Relaxed surfaces of RbLi2SbBi2Te3Se3 (C2/m)

Miller indices refer to the conventional cell with roughly a = 7.5 Å, b = 13.0 Å, c = 15.9 Å, beta = 97.7°. A slab's termination, or an adsorbate's site, needn't be the most stable one. Unless it was free, the lattice is the bulk crystal's, which may come from another functional.

A (001) slab (4 Bi, 4 Li, 2 Rb, 2 Sb, 6 Se and 6 Te atoms), relaxed in r2SCAN+rVV10:
24
Lattice="7.4553 0 0 3.7276 6.4756 0 0 0 31.6566" pbc="T T F"
Rb 3.708 2.271 8.293
Te 8.627 6.418 10.502
Te 8.636 2.092 10.629
Te 4.996 4.401 10.638
Sb 2.387 0.026 12.317
Bi 6.09 2.095 12.418
Bi 9.862 4.335 12.415
Se 3.791 6.464 14.014
Se 3.673 2.271 14.106
Se 7.409 4.175 14.094
Li 4.956 4.428 15.03
Li 1.182 2.037 15.06
Li 4.004 2.047 16.626
Li 7.777 4.438 16.596
Se 5.169 0.012 17.642
Se 1.55 2.301 17.562
Se 5.286 4.204 17.55
Bi 6.553 2.141 19.242
Bi 2.87 4.381 19.239
Sb 6.572 6.449 19.34
Te 3.963 2.075 21.018
Te 7.779 4.383 21.028
Te 0.332 0.058 21.155
Rb 5.251 4.204 23.364

A (001) slab (4 Bi, 4 Li, 2 Rb, 2 Sb, 6 Se and 6 Te atoms), relaxed in r2SCAN+rVV10:
24
Lattice="7.4553 0 0 3.7276 6.4756 0 0 0 30.088" pbc="T T F"
Li 3.955 2.104 8.156
Li 7.683 4.371 8.156
Se 5.131 0 8.926
Se 1.522 2.307 8.874
Se 5.25 4.168 8.874
Bi 6.503 2.146 10.556
Bi 2.775 4.33 10.556
Sb 2.72 0 10.728
Te 3.963 2.087 12.361
Te 7.691 4.388 12.361
Te 0.295 0 12.502
Rb 1.504 2.236 15.044
Rb 5.232 4.24 15.044
Te 2.714 0 17.586
Te 6.501 2.087 17.727
Te 2.773 4.388 17.727
Sb 0.289 0 19.36
Bi 3.961 2.146 19.532
Bi 7.689 4.33 19.532
Se 5.333 0 21.162
Se 1.487 2.307 21.214
Se 5.214 4.168 21.214
Li 6.509 2.104 21.932
Li 2.781 4.371 21.932

A (20-3) slab (16 Bi, 16 Li, 8 Rb, 8 Sb, 24 Se and 24 Te atoms), relaxed in r2SCAN+rVV10 with the first 48 atoms held:
96
Lattice="12.9511 0 0 6.4756 18.1258 0 0 0 27.194" pbc="T T F"
Li 4.434 8.608 11.19
Li 8.517 8.608 11.19
Se 6.476 7.152 11.681
Te 8.562 15.192 11.723
Te 17.34 15.192 11.723
Te 12.951 15.305 11.731
Se 10.674 7.169 11.816
Se 15.228 7.169 11.816
Bi 10.825 13.059 11.849
Bi 15.077 13.059 11.849
Sb 6.476 13.135 11.895
Rb 4.254 0 11.977
Rb 8.697 0 11.977
Sb 12.951 4.991 12.058
Bi 4.35 5.067 12.104
Bi 8.601 5.067 12.104
Se 4.199 10.957 12.138
Se 8.752 10.957 12.138
Te 6.476 2.82 12.222
Te 2.087 2.934 12.231
Te 10.864 2.934 12.231
Se 12.951 10.974 12.272
Li 10.91 9.518 12.763
Li 14.992 9.518 12.763
Li 10.91 6.765 14.431
Li 14.992 6.765 14.431
Se 12.951 5.309 14.922
Te 10.864 13.349 14.963
Te 15.038 13.349 14.963
Te 6.476 13.463 14.972
Se 4.199 5.327 15.056
Se 8.752 5.327 15.056
Bi 4.35 11.216 15.09
Bi 8.601 11.216 15.09
Sb 12.951 11.293 15.136
Rb 8.697 16.283 15.217
Rb 17.205 16.283 15.217
Sb 6.476 3.148 15.299
Bi 2.126 3.224 15.345
Bi 10.825 3.224 15.345
Se 10.674 9.114 15.378
Se 15.228 9.114 15.378
Te 12.951 0.978 15.463
Te 4.389 1.092 15.471
Te 8.562 1.092 15.471
Se 6.476 9.131 15.513
Li 4.434 7.675 16.004
Li 8.517 7.675 16.004
Se 12.951 8.834 8.288
Rb 2.324 1.961 8.501
Rb 10.628 1.962 8.5
Te 10.87 17.099 8.49
Te 15.03 17.1 8.491
Te 6.474 17.233 8.484
Li 11.072 10.424 8.626
Li 14.831 10.423 8.626
Se 4.09 9.028 8.714
Se 8.86 9.028 8.714
Bi 8.62 15.116 8.777
Bi 17.28 15.118 8.777
Sb 12.95 15.137 8.875
Te 4.43 4.852 9.016
Te 8.522 4.852 9.016
Sb 6.476 6.909 9.02
Bi 10.82 7.054 9.029
Bi 15.082 7.054 9.029
Se 10.676 12.872 9.033
Se 15.227 12.873 9.033
Te 12.952 4.66 9.051
Se 6.476 12.887 9.135
Li 4.441 11.416 9.484
Li 8.509 11.415 9.484
Li 4.442 4.868 17.71
Li 8.51 4.867 17.71
Se 6.475 3.396 18.058
Te 12.951 11.623 18.143
Se 2.275 3.411 18.161
Se 10.675 3.41 18.161
Bi 10.82 9.229 18.165
Bi 15.083 9.229 18.165
Sb 6.475 9.374 18.174
Te 4.429 11.431 18.178
Te 8.521 11.432 18.178
Sb 12.952 1.147 18.319
Bi 4.332 1.167 18.417
Bi 8.622 1.166 18.417
Se 4.091 7.255 18.48
Se 8.861 7.255 18.48
Li 11.072 5.86 18.568
Li 14.83 5.859 18.568
Rb 10.628 14.322 18.692
Rb 15.274 14.321 18.694
Te 12.952 17.176 18.71
Te 8.557 17.31 18.704
Te 17.348 17.309 18.703
Se 12.951 7.449 18.906

A (133) slab (16 Bi, 16 Li, 8 Rb, 8 Sb, 24 Se and 24 Te atoms), relaxed in r2SCAN+rVV10 with the first 30 atoms held:
96
Lattice="12.9225 0 0 -4.5659 20.0024 0 0 0 27.5861" pbc="T T F"
Bi 2.013 18.162 11.627
Se -0.037 0.16 11.673
Se 4.424 0.194 11.76
Se 10.461 3.698 12.883
Se 6.272 3.573 13.044
Se 1.999 3.733 12.971
Bi 8.306 5.733 13.017
Bi -0.276 5.698 13.061
Sb 4.017 5.786 13.093
Te 10.504 7.956 13.082
Te 1.961 7.879 13.18
Te 6.191 7.984 13.213
Li 4.014 2.193 13.279
Li 8.439 2.068 13.439
Rb -0.189 10.763 13.836
Rb 4.056 10.83 13.75
Li 8.351 19.526 14.147
Li -0.147 19.401 14.307
Te -2.324 13.61 14.373
Te 1.906 13.714 14.406
Te 6.285 13.638 14.504
Sb -0.149 15.808 14.493
Bi 4.144 15.896 14.525
Se -2.405 18.021 14.542
Bi 8.484 15.861 14.569
Se 1.868 17.861 14.615
Se 6.329 17.895 14.703
Se 4.009 1.397 15.826
Se 8.47 1.432 15.914
Bi 1.854 3.431 15.96
Rb -0.005 15.681 7.77
Te -2.397 18.216 8.443
Li -0.023 3.982 8.539
Te 6.207 18.3 8.557
Te 1.944 18.456 8.568
Se 2.103 2.674 8.748
Bi 8.805 0.587 8.841
Se 6.3 2.441 8.833
Se 10.901 2.523 8.933
Sb 4.506 0.531 9.02
Bi 0.214 0.553 8.987
Li 4.338 3.913 9.05
Te 3.998 10.288 10.101
Se -0.228 5.901 10.165
Te -0.314 10.305 10.224
Te 8.345 10.254 10.169
Se 8.378 6.057 10.253
Bi 1.812 8.224 10.258
Bi 6.138 8.186 10.308
Sb 10.369 8.23 10.257
Li 10.431 4.57 10.382
Se 3.98 5.996 10.351
Li 1.88 4.442 10.537
Rb 6.081 13.107 10.492
Rb -2.403 13.035 10.855
Li 6.495 1.907 11.236
Te -0.126 15.895 11.344
Te 8.318 15.893 11.277
Li 10.955 1.78 11.376
Te 4.083 15.922 11.371
Sb 6.278 17.935 11.398
Bi -2.356 17.951 11.407
Se 8.658 0.345 11.553
Se -0.225 1.246 16.033
Bi 6.223 3.643 16.179
Sb 10.511 3.658 16.189
Te -0.216 5.672 16.215
Te 3.993 5.699 16.242
Li 5.835 19.814 16.21
Te 8.472 5.701 16.309
Li -2.628 19.687 16.35
Rb 6.27 8.559 16.731
Li 1.987 17.152 17.049
Rb 10.708 8.487 17.094
Se -0.113 15.597 17.235
Li 6.359 17.024 17.205
Bi -2.27 13.407 17.278
Bi 2.055 13.37 17.328
Sb 6.421 13.364 17.329
Se 8.411 15.537 17.333
Te 4.181 11.289 17.362
Te 8.444 11.34 17.417
Se 4.095 15.693 17.421
Te -0.131 11.306 17.485
Li -0.47 17.681 18.537
Bi 8.219 1.039 18.599
Sb 3.927 1.06 18.566
Bi 12.551 1.005 18.745
Se 5.888 19.071 18.653
Se 1.765 18.92 18.838
Se -2.433 19.152 18.753
Te 1.923 3.138 19.018
Te 10.583 3.294 19.029
Li 3.89 17.612 19.047
Te 6.264 3.378 19.143
Rb 3.872 5.912 19.816

A (132) slab (16 Bi, 16 Li, 8 Rb, 8 Sb, 24 Se and 24 Te atoms), relaxed in r2SCAN+rVV10 with the first 46 atoms held:
96
Lattice="12.9225 0 0 1.9049 17.944 0 0 0 27.9069" pbc="T T F"
Li 12.795 17.578 11.409
Se 10.537 16.256 11.868
Se 1.887 16.109 11.966
Se 6.348 16.158 12.047
Te 10.523 6.087 12.077
Te 1.98 6.027 12.187
Te 6.21 6.136 12.203
Bi 8.503 14.129 12.249
Sb 12.792 14.064 12.182
Bi 4.163 14.156 12.199
Rb 4.075 9.032 12.266
Sb 4.036 3.948 12.444
Bi 8.325 3.883 12.378
Bi 12.665 3.856 12.428
Rb 12.753 8.98 12.361
Te 10.618 11.876 12.424
Te 1.925 11.985 12.44
Te 6.304 11.925 12.549
Se 10.48 1.855 12.579
Se 2.018 1.903 12.66
Se 6.291 1.757 12.759
Li 4.033 0.434 13.218
Li 8.458 0.337 13.396
Li 1.918 15.887 14.511
Li 6.343 15.79 14.689
Se 4.085 14.468 15.148
Se 8.358 14.322 15.246
Se 12.819 14.37 15.327
Te 4.072 4.299 15.358
Te 8.451 4.24 15.467
Te 12.681 4.348 15.483
Rb 10.546 7.245 15.546
Bi 2.051 12.341 15.529
Sb 6.34 12.276 15.463
Bi 10.633 12.369 15.479
Rb 6.301 7.193 15.641
Bi 1.873 2.096 15.658
Bi 6.213 2.069 15.708
Sb 10.506 2.161 15.725
Te 4.166 10.089 15.704
Te 8.396 10.197 15.72
Te 12.775 10.138 15.83
Se 4.028 0.067 15.86
Se 8.489 0.116 15.941
Se 14.667 17.913 16.039
Li 12.409 16.591 16.498
Li 12.906 1.388 8.318
Li 4.417 1.498 8.65
Se 2.167 0.144 8.712
Te 4.032 7.931 8.798
Rb 10.651 10.875 8.833
Se 8.233 17.872 8.777
Se 10.85 0.036 8.898
Te 8.375 7.945 8.936
Te 12.62 7.948 8.942
Rb 6.12 10.85 8.881
Bi 10.693 16.05 9.128
Bi 1.863 5.916 9.235
Sb 10.371 5.947 9.236
Te 4.091 13.741 9.185
Te 8.352 13.838 9.189
Bi 2.173 16.045 9.22
Bi 6.166 5.852 9.293
Te 12.743 13.809 9.275
Sb 6.384 16.045 9.265
Se 12.729 3.558 9.55
Se 8.389 3.769 9.549
Se 4.012 3.739 9.582
Li 10.433 2.336 9.915
Li 1.956 2.254 10.127
Li 8.416 17.786 11.227
Li 3.865 16.383 16.68
Li 8.421 13.97 17.78
Li 12.866 13.888 17.992
Se 6.364 12.485 18.325
Se 1.987 12.455 18.358
Se 10.57 12.666 18.357
Sb 3.992 0.179 18.641
Te 10.556 2.416 18.631
Bi 4.21 10.373 18.614
Bi 8.204 0.18 18.687
Te 2.024 2.387 18.718
Te 6.285 2.484 18.722
Bi 8.513 10.309 18.672
Sb 12.928 10.278 18.671
Bi 12.605 0.174 18.779
Rb 4.257 5.374 19.026
Te 2.001 8.28 18.971
Te 10.678 8.277 18.965
Se 12.449 16.189 19.009
Rb 12.648 5.35 19.074
Te 6.344 8.293 19.109
Se 4.048 16.297 19.13
Se 8.21 16.081 19.194
Li 5.959 14.727 19.257
Li 10.392 14.837 19.589

A (133) slab (16 Bi, 16 Li, 8 Rb, 8 Sb, 24 Se and 24 Te atoms), relaxed in r2SCAN+rVV10 with the first 30 atoms held:
96
Lattice="12.9225 0 0 -4.5659 20.0024 0 0 0 27.7571" pbc="T T F"
Bi 0.108 0.461 11.712
Se 6.415 2.461 11.758
Se 10.875 2.496 11.846
Se 3.99 6 12.968
Se -0.199 5.874 13.129
Se 8.451 6.034 13.056
Bi 1.835 8.034 13.102
Bi 6.175 7.999 13.147
Sb 10.468 8.087 13.178
Te 4.034 10.257 13.167
Te 8.413 10.181 13.265
Te -0.28 10.285 13.299
Li 10.465 4.494 13.365
Li 1.968 4.369 13.525
Rb -2.415 13.132 13.836
Rb 6.263 13.065 13.921
Li 6.446 1.825 14.232
Li 10.871 1.7 14.392
Te 4.128 15.911 14.458
Te 8.357 16.016 14.492
Se 8.613 0.32 14.628
Te -0.186 15.939 14.59
Sb 6.302 18.109 14.579
Bi -2.327 18.197 14.61
Se -0.037 0.16 14.701
Bi 2.013 18.162 14.655
Se 4.424 0.194 14.789
Se 10.461 3.698 15.911
Se 1.999 3.733 15.999
Bi 8.306 5.733 16.045
Rb -2.707 17.967 7.909
Te 4.306 0.597 8.609
Te 8.678 0.562 8.569
Te -0.079 0.742 8.664
Li 6.398 6.218 8.709
Bi 2.252 2.907 8.922
Se -0.154 4.745 8.911
Se 8.584 4.958 8.865
Se 4.365 4.825 9.003
Bi 6.721 2.814 9.066
Sb 10.882 2.859 9.115
Li 10.833 6.262 9.068
Te -2.444 12.622 10.176
Te 1.945 12.566 10.237
Se 6.25 8.178 10.298
Bi 8.345 10.522 10.341
Sb 3.967 10.575 10.345
Te 6.153 12.58 10.326
Li 3.931 6.867 10.446
Se 1.87 8.343 10.356
Se 10.456 8.334 10.364
Bi -0.279 10.466 10.392
Rb 4.216 15.496 10.525
Li 8.385 6.76 10.632
Rb -0.223 15.249 11.06
Li 0.03 4.217 11.315
Te 1.871 18.195 11.339
Li 4.471 4.084 11.427
Te -2.363 18.182 11.431
Sb 4.402 0.233 11.461
Bi 8.681 0.253 11.525
Te 6.354 18.224 11.484
Se 2.19 2.649 11.631
Se 6.223 3.546 16.127
Bi -0.267 5.941 16.232
Li 3.943 2.111 16.33
Sb 4.012 5.962 16.296
Te 6.211 8.014 16.326
Te 10.416 7.973 16.274
Li 8.384 1.977 16.442
Te 1.977 8.001 16.418
Rb 4.071 10.947 16.697
Li 8.386 19.437 17.125
Rb -0.368 10.7 17.232
Li -0.083 19.33 17.311
Te -2.305 13.616 17.431
Sb -0.119 15.622 17.412
Bi 4.127 15.731 17.366
Bi 8.425 15.675 17.416
Se 1.978 17.853 17.401
Se 6.315 17.863 17.394
Te 1.903 13.631 17.52
Se -2.402 18.018 17.459
Te 6.292 13.575 17.581
Sb 10.455 3.335 18.642
Bi 1.693 3.381 18.691
Li 5.937 19.935 18.689
Se 4.049 1.369 18.754
Se 8.568 1.449 18.846
Bi 6.162 3.287 18.835
Se -0.17 1.236 18.893
Li -2.55 19.979 19.048
Te 8.493 5.452 19.093
Te 4.108 5.597 19.148
Te -0.264 5.632 19.189
Rb 6.555 8.23 19.848

A (133) slab (16 Bi, 16 Li, 8 Rb, 8 Sb, 24 Se and 24 Te atoms), relaxed in r2SCAN+rVV10 with the first 48 atoms held:
96
Lattice="12.9225 0 0 -4.5659 20.0024 0 0 0 26.5492" pbc="T T F"
Se 4.009 1.397 10.893
Se 8.47 1.432 10.981
Bi 1.854 3.431 11.027
Se -0.18 1.271 11.054
Bi 6.194 3.396 11.071
Sb 10.487 3.485 11.103
Te 4.053 5.655 11.092
Te 8.432 5.578 11.19
Te -0.261 5.682 11.224
Li 5.919 19.894 11.29
Li -2.579 19.769 11.45
Rb 6.282 8.462 11.846
Rb 10.527 8.529 11.76
Li 1.899 17.225 12.157
Li 6.324 17.099 12.317
Te 4.147 11.309 12.383
Te 8.377 11.413 12.417
Te -0.166 11.337 12.515
Sb 6.321 13.506 12.503
Bi -2.308 13.595 12.535
Bi 2.032 13.56 12.58
Se 8.339 15.559 12.626
Se 4.066 15.72 12.552
Se -0.123 15.594 12.713
Se 5.914 19.098 13.836
Se -2.548 19.133 13.924
Bi 8.325 1.13 13.97
Bi 12.665 1.095 14.014
Sb 4.036 1.183 14.046
Te 10.523 3.353 14.035
Se 1.725 18.972 13.997
Te 1.98 3.277 14.133
Te 6.21 3.381 14.166
Li -0.533 17.593 14.232
Li 3.892 17.467 14.392
Rb 4.075 6.228 14.703
Rb -0.17 6.161 14.789
Li 8.37 14.923 15.1
Te 10.618 9.007 15.326
Li -0.128 14.798 15.26
Te 1.925 9.112 15.36
Sb -0.13 11.205 15.446
Te 6.304 9.035 15.457
Bi 4.163 11.293 15.478
Bi 8.503 11.258 15.522
Se -2.386 13.418 15.495
Se 1.887 13.258 15.568
Se 6.348 13.293 15.656
Se 6.321 3.485 8.232
Se 1.799 3.603 8.247
Te 10.528 7.949 8.152
Se 10.475 3.677 8.251
Bi -0.227 5.792 8.302
Bi 8.481 5.779 8.255
Sb 4.072 6.125 8.278
Te 1.926 7.978 8.278
Te 6.205 7.996 8.277
Li 8.429 2.219 8.51
Li 4.026 2.605 8.479
Rb -0.357 10.83 8.717
Rb 4.17 10.871 8.68
Li 8.34 19.392 9.353
Te -2.349 13.684 9.474
Te 1.883 13.777 9.497
Te 6.255 13.722 9.588
Se -2.45 18.036 9.661
Li -0.221 19.251 9.697
Bi 4.199 15.962 9.818
Se 1.785 17.836 9.81
Bi 8.603 15.9 9.903
Se 6.306 17.903 9.916
Sb -0.09 15.891 9.953
Se -0.515 16.789 16.633
Bi -2.812 18.792 16.647
Sb 5.881 18.801 16.596
Se 4.006 16.856 16.739
Bi 1.592 18.73 16.731
Li 6.012 15.441 16.852
Se 8.241 16.657 16.888
Te 4.102 0.968 16.961
Te 8.474 0.913 17.052
Te -0.217 1.006 17.075
Li -2.549 15.3 17.196
Rb 10.714 3.859 17.832
Rb 6.187 3.818 17.87
Li 1.928 12.47 18.039
Li 6.331 12.085 18.071
Bi 10.584 8.898 18.247
Te 4.152 6.693 18.272
Te 8.431 6.712 18.271
Sb 6.285 8.565 18.272
Bi 1.876 8.91 18.294
Se -0.118 11.012 18.298
Se 8.558 11.086 18.303
Se 4.036 11.205 18.317
Te -0.171 6.741 18.397

A (001) slab (8 Bi, 8 Li, 4 Rb, 4 Sb, 12 Se and 12 Te atoms), relaxed in r2SCAN+rVV10 with the first 28 atoms held:
48
Lattice="7.4553 0 0 3.7276 6.4756 0 0 0 47.4131" pbc="T T F"
Li 1.211 2.041 15.044
Li 4.938 4.434 15.044
Li 4.021 2.041 16.613
Li 7.749 4.434 16.613
Se 5.168 0 17.636
Se 1.548 2.277 17.554
Se 5.276 4.199 17.554
Bi 6.566 2.126 19.239
Bi 2.838 4.35 19.239
Sb 2.836 0 19.328
Te 4.003 2.087 21.03
Te 7.73 4.389 21.03
Te 0.324 0 21.133
Rb 1.504 2.221 23.707
Rb 5.232 4.254 23.707
Te 2.685 0 26.28
Te 6.461 2.087 26.383
Te 2.734 4.389 26.383
Sb 0.173 0 28.085
Bi 3.898 2.126 28.174
Bi 7.626 4.35 28.174
Se 5.296 0 29.778
Se 1.46 2.277 29.859
Se 5.188 4.199 29.859
Li 6.443 2.041 30.801
Li 2.715 4.434 30.801
Li 1.798 2.041 32.369
Li 5.526 4.434 32.369
Rb 3.709 2.276 8.296
Te 8.629 6.421 10.503
Te 8.637 2.095 10.632
Te 4.997 4.405 10.64
Sb 2.389 0.027 12.32
Bi 6.094 2.1 12.418
Bi 9.861 4.342 12.416
Se 3.792 6.47 14.015
Se 3.676 2.274 14.103
Se 7.41 4.175 14.1
Se 6.782 2.301 33.314
Se 3.06 4.202 33.31
Se 2.945 0.005 33.398
Bi 4.331 2.134 34.997
Bi 8.097 4.375 34.995
Sb 4.348 6.448 35.093
Te 1.739 2.071 36.773
Te 5.554 4.38 36.782
Te 5.563 0.055 36.91
Rb 3.027 4.199 39.117
